Relaxed point defects in TaNaN2 (I-42d)

Each is one defect in a periodic cell, named by the atoms that it adds and removes. Nearby atoms may have rearranged, and its site needn't be the most stable one. Unless it was free, the lattice is the bulk crystal's, which may come from another functional.

One interstitial He atom (HeN32Na16Ta16), relaxed in r2SCAN with the lattice free:
65
Lattice="-10.6835 0.0002 0.0004 0.0002 -10.6816 -0.0038 5.3414 5.3439 8.7997" pbc="T T T"
Na -8.023 -8.035 0.002
Na -8.027 -2.685 0.006
N -9.843 -9.361 1.082
N -4.482 -9.361 1.082
N -6.214 -6.693 1.088
N -0.902 -6.68 1.078
N -9.848 -4.021 1.083
N -4.496 -4.02 1.087
He -2.073 -4.023 1.081
N -0.901 -1.361 1.087
N -6.215 -1.347 1.083
Ta -5.36 -8.034 2.188
Ta -0.028 -8.019 2.175
Na -8.028 -5.355 2.161
Ta -5.341 -2.68 2.187
Ta -0.008 -2.679 2.199
Na -8.024 -0.006 2.168
Na -2.688 -0.023 2.183
Na -2.712 -5.425 2.37
N 1.345 -1.791 3.248
N -4.043 -7.177 3.322
N 1.314 -7.152 3.273
N -6.681 -3.563 3.274
N -3.998 -1.819 3.291
N -6.705 1.778 3.278
N -1.357 1.787 3.285
N -1.289 -3.54 3.379
Na -5.375 -5.352 4.394
Na 0.003 -5.359 4.409
Ta -8.018 -2.68 4.356
Ta -2.668 -2.678 4.413
Na -5.347 -0.014 4.397
Na -0.015 -0.011 4.376
Ta -2.689 2.639 4.404
Ta 2.648 2.658 4.378
N -7.165 -6.688 5.481
N -1.822 -6.69 5.483
N -3.563 -4.023 5.487
N 1.787 -4.003 5.463
N -7.145 -1.355 5.454
N -1.8 -1.343 5.515
N -3.551 1.306 5.506
N 1.777 1.326 5.478
Ta -2.692 -5.355 6.589
Ta 2.652 -5.337 6.565
Na -5.356 -2.686 6.587
Na -0.004 -2.681 6.577
Ta -2.674 -0.018 6.613
Ta 2.672 -0.018 6.554
Na -5.337 2.663 6.555
Na -0.033 2.655 6.574
N 4.054 0.843 7.583
N 1.299 4.479 7.648
N -1.363 -4.476 7.69
N 3.984 -4.484 7.682
N -3.996 -0.907 7.718
N 1.344 -0.874 7.681
N -1.339 0.865 7.698
N -4.027 4.457 7.693
Na 2.629 2.727 8.598
Ta -0.018 -5.345 8.778
Na 2.653 -2.673 8.782
Ta -5.35 -0.018 8.766
Ta 0.001 -0.015 8.786
Ta 5.314 5.322 8.79
